Relaxed surfaces of Ni4O5H4F2 (P4/mbm)

Miller indices refer to the conventional cell with roughly a = 9.8 Å, c = 3.0 Å. A slab's termination, or an adsorbate's site, needn't be the most stable one. Unless it was free, the lattice is the bulk crystal's, which may come from another functional.

A (311) slab (20 F, 40 H, 40 Ni and 50 O atoms), relaxed in r2SCAN+U:
150
Lattice="10.4451 0 0 -2.7038 13.3067 0 0 0 26.6923" pbc="T T F"
H -0.777 7.265 6.425
O -0.094 7.666 6.964
H 0.666 1.911 7.591
F 0.094 4.888 7.735
H 0.537 11.917 7.724
O -0.265 1.92 7.811
Ni -0.124 9.354 7.801
H 7.585 5.546 7.994
O 0.313 11.208 8.33
Ni 9.257 3.499 8.386
Ni 0.656 6.619 8.467
O 7.782 4.849 8.62
F 7.847 12.376 8.58
Ni 9.223 0.552 8.797
O 4.944 12.69 8.914
H 8.025 9.232 9.005
O 7.777 2.112 9.113
H 5.021 11.763 9.138
O 1.146 8.669 9.159
O -1.541 9.577 9.167
Ni 6.378 3.605 9.27
H 2.855 5.566 9.324
F 4.972 5.038 9.384
H 4.208 2.185 9.46
Ni 6.404 0.63 9.666
O 2.07 5.992 9.694
Ni 1.64 10.596 9.714
Ni -1.25 11.521 9.749
O 5.102 2.153 9.801
F -0.777 6.81 9.874
H 2.196 0.718 9.964
H 6.697 7.442 10.15
F 2.246 12.491 10.178
O 9.604 3.869 10.326
Ni 2.497 7.748 10.43
H 0.082 4.042 10.524
Ni 8.339 5.417 10.53
O -0.625 13.273 10.546
Ni -0.345 8.684 10.583
F 9.675 0.91 10.753
O 6.908 6.809 10.836
O 2.934 9.671 10.896
Ni 8.345 2.442 11.047
H 3.816 9.968 11.122
O 6.869 3.983 11.221
O 0.228 10.652 11.169
Ni 5.427 5.535 11.307
H 7.076 11.323 11.274
O 8 11.543 11.397
O 6.829 1.158 11.549
H 3.292 4.296 11.524
F 4.07 7.099 11.496
Ni 5.366 2.554 11.81
O 1.084 7.961 11.833
Ni 0.818 12.606 11.761
Ni 0.64 0.139 11.985
O 4.122 4.159 11.988
F -1.702 8.778 12.07
H 6.965 0.483 12.213
H 1.468 2.654 12.175
H 5.955 9.435 12.304
F 4.019 1.163 12.427
H 0.734 7.241 12.358
O 8.661 5.759 12.519
Ni 1.659 9.77 12.542
O 1.214 1.929 12.747
Ni 7.437 7.362 12.73
Ni -1.225 10.662 12.729
F 8.751 2.876 13.001
H -0.938 5.641 12.953
O 6.013 8.782 13
O 2.035 11.692 13.068
Ni 7.359 4.386 13.216
H 2.938 11.995 13.152
O 5.941 5.949 13.346
O -0.633 12.603 13.346
Ni 4.524 7.513 13.475
H 6.241 13.21 13.539
O 9.848 0.207 13.623
O 5.87 3.117 13.691
H 2.376 6.257 13.736
F 3.132 9.023 13.69
O 0.224 9.969 13.944
Ni 2.662 1.236 13.962
Ni 4.445 4.537 13.961
Ni -0.222 2.128 14.149
O 3.221 6.14 14.172
H 0.702 4.659 14.335
F 7.864 10.736 14.264
H 5.928 2.465 14.388
H -0.031 9.245 14.517
H 4.919 11.417 14.479
F 3.139 3.121 14.621
O 7.761 7.74 14.703
Ni 0.798 11.759 14.706
O 0.353 3.938 14.859
Ni 6.517 9.344 14.881
Ni -2.085 12.6 14.931
O 5.054 10.741 15.142
F 7.812 4.799 15.195
H 8.59 7.603 15.167
O 3.883 0.356 15.294
H 4.806 0.576 15.416
Ni 6.456 6.364 15.384
O 1.21 1.247 15.522
O 5.014 7.915 15.47
H 8.067 1.929 15.571
Ni 3.538 9.457 15.645
O 8.949 2.227 15.796
O 4.974 5.09 15.855
F 2.208 10.99 15.938
Ni 1.783 3.215 16.108
O -0.642 11.933 16.145
Ni 3.543 6.482 16.161
H 1.356 7.858 16.167
Ni 9.385 4.15 16.262
O 2.279 8.03 16.366
H 5.185 4.457 16.541
F 6.933 12.714 16.514
H -0.759 11.181 16.728
F 2.214 5.089 16.817
Ni 2.688 0.378 16.942
O 6.781 9.745 16.89
Ni -0.202 1.303 16.978
O -0.634 5.905 16.998
Ni 5.479 11.268 17.026
H 7.675 9.713 17.232
F 6.91 6.86 17.307
H 9.026 6.33 17.369
Ni 5.505 8.293 17.422
O 2.979 2.322 17.524
O 0.292 3.23 17.533
H 6.862 0.136 17.555
O 4.106 9.787 17.578
H 3.858 2.667 17.686
O 4.235 12.515 17.777
Ni 2.659 11.347 17.894
O 4.1 7.05 18.071
F 1.332 12.83 18.111
Ni 0.781 5.279 18.224
Ni 2.626 8.4 18.306
O 1.125 0.691 18.362
H 4.297 6.352 18.697
Ni 1.562 2.545 18.89
O 1.702 9.979 18.88
F 1.344 7.011 18.956
H -1.802 13.289 18.968
H 0.771 9.988 19.099
O 1.532 4.233 19.727
H 2.215 4.635 20.265

A (100) slab (8 F, 16 H, 16 Ni and 20 O atoms), relaxed in r2SCAN+U:
60
Lattice="3.0682 0 0 0 9.9844 0 0 0 35.4924" pbc="T T F"
H 1.534 5.091 6.981
O 1.534 5.511 7.844
F 0 3.047 8.294
Ni 0 6.387 8.764
Ni 1.534 3.919 9.199
O 1.534 7.337 9.665
H 1.534 8.258 9.93
H 1.534 1.743 10.347
O 0 5.017 10.271
O 1.534 2.612 10.75
Ni 1.534 6.046 11.283
Ni 0 3.435 11.777
H 1.534 9.964 11.975
F 0 7.07 12.188
O 1.534 4.51 12.586
O 1.534 9.593 12.858
F 0 2.079 13.302
H 1.534 4.685 13.527
Ni 0 8.519 13.642
Ni 1.534 1.072 14.245
O 1.534 7.668 14.662
H 1.534 6.732 14.856
O 0 0.006 15.246
H 1.534 3.274 15.58
O 1.534 2.344 15.807
Ni 1.534 8.911 16.244
Ni 0 1.494 16.829
H 1.534 5.143 16.963
F 0 7.892 17.175
O 1.534 0.414 17.61
O 1.534 5.406 17.883
F 0 2.899 18.317
H 1.534 0.151 18.529
Ni 0 6.486 18.663
Ni 1.534 3.919 19.248
O 1.534 7.337 19.686
H 1.534 8.266 19.912
O 0 4.998 20.246
H 1.534 1.739 20.636
O 1.534 2.676 20.831
Ni 1.534 6.064 21.247
Ni 0 3.527 21.851
H 1.534 9.677 21.966
F 0 7.072 22.191
O 1.534 4.601 22.635
O 1.534 9.503 22.907
F 0 2.078 23.304
H 1.534 4.972 23.518
Ni 0 8.427 23.716
Ni 1.534 1.054 24.21
O 1.534 7.604 24.742
H 1.534 6.735 25.145
O 0 0.025 25.222
H 1.534 3.266 25.563
O 1.534 2.345 25.827
Ni 1.534 8.911 26.294
Ni 0 1.394 26.728
F 0 8.039 27.199
O 1.534 0.519 27.649
H 1.534 0.099 28.511

A (201) slab (16 F, 32 H, 32 Ni and 40 O atoms), relaxed in r2SCAN+U:
120
Lattice="9.9844 0 0 0 11.7179 0 0 0 24.9469" pbc="T T F"
H 2.163 4.143 6.476
H 2.865 10.001 6.476
F 3.188 1.299 7.254
F 1.841 7.158 7.254
O 2.426 4.184 7.398
O 2.602 10.042 7.398
Ni 1.859 0.043 8.01
H 5.845 1.355 8.002
Ni 3.919 3.026 7.951
Ni 3.17 5.902 8.01
H 9.168 7.213 8.003
Ni 1.109 8.885 7.952
O 5.727 2.303 8.065
O 9.285 8.161 8.066
H 0.87 2.459 8.177
H 4.158 8.318 8.177
O 0.787 1.627 8.659
O 4.848 4.796 8.738
O 4.241 7.487 8.659
O 0.18 10.655 8.738
Ni 9.204 0.635 9.344
Ni 6.472 3.534 9.315
Ni 5.809 6.494 9.344
Ni 8.54 9.392 9.315
H 8.208 5.495 9.802
H 6.804 11.354 9.802
F 8.137 2.354 9.887
F 3.232 2.842 9.853
O 7.285 5.269 9.925
O 2.501 5.829 9.897
F 6.876 8.213 9.887
F 1.795 8.7 9.853
O 7.727 11.128 9.925
O 2.527 11.688 9.897
H 1.553 5.747 9.996
H 3.475 11.604 9.999
Ni 1.71 1.704 10.503
Ni 3.318 7.563 10.503
H 0.627 4.023 10.612
Ni 3.974 4.615 10.572
H 4.403 9.882 10.612
Ni 1.053 10.474 10.572
O 5.636 3.594 11.138
O 9.376 9.453 11.139
O 0.051 0.541 11.224
O 0.706 3.299 11.233
O 4.976 6.4 11.224
O 4.322 9.157 11.233
H 5.379 2.828 11.651
H 9.634 8.687 11.65
Ni 9.041 2.318 11.798
Ni 5.971 8.177 11.799
Ni 6.617 5.19 11.898
Ni 8.396 11.049 11.898
H 6.727 1.349 12.282
H 8.285 7.209 12.281
O 2.4 1.644 12.431
O 2.628 7.503 12.43
O 7.62 1.099 12.516
F 8.195 4.067 12.48
F 3.202 4.535 12.467
O 7.392 6.958 12.516
F 6.817 9.926 12.48
F 1.825 10.393 12.467
H 3.293 1.392 12.666
H 1.735 7.252 12.665
Ni 1.624 3.412 13.049
Ni 3.404 9.27 13.049
Ni 0.979 0.425 13.148
Ni 4.049 6.284 13.149
H 0.387 5.774 13.296
H 4.642 11.633 13.296
O 9.969 2.201 13.723
O 5.698 5.303 13.714
O 5.044 8.06 13.723
O 9.315 11.162 13.714
O 0.644 5.008 13.809
O 4.384 10.867 13.808
H 5.619 4.578 14.335
H 9.396 10.438 14.335
Ni 8.31 1.039 14.444
Ni 8.966 3.987 14.375
Ni 6.702 6.898 14.444
Ni 6.045 9.846 14.375
H 8.467 8.716 14.948
H 6.545 2.855 14.95
O 2.293 3.332 15.022
O 7.519 8.632 15.05
O 2.735 9.192 15.022
F 1.884 0.389 15.06
O 7.493 2.773 15.05
H 3.216 3.107 15.145
F 8.225 5.76 15.094
F 3.144 6.248 15.06
H 1.812 8.965 15.145
F 6.787 11.619 15.093
Ni 0.816 2.108 15.603
Ni 1.48 5.068 15.632
Ni 4.212 7.967 15.603
Ni 3.548 10.927 15.632
O 9.84 3.805 16.208
O 5.172 9.665 16.209
O 9.233 1.115 16.288
O 5.779 6.974 16.288
H 9.15 0.283 16.77
H 5.862 6.143 16.77
O 4.293 0.44 16.881
H 4.176 1.389 16.944
Ni 8.162 2.699 16.937
O 0.735 6.299 16.882
H 0.853 7.247 16.945
Ni 6.851 8.559 16.937
Ni 8.911 5.576 16.996
Ni 6.101 11.435 16.995
O 7.419 4.417 17.549
O 7.594 10.277 17.549
F 6.833 1.443 17.693
F 8.18 7.302 17.693
H 7.155 4.459 18.471
H 7.857 10.319 18.471
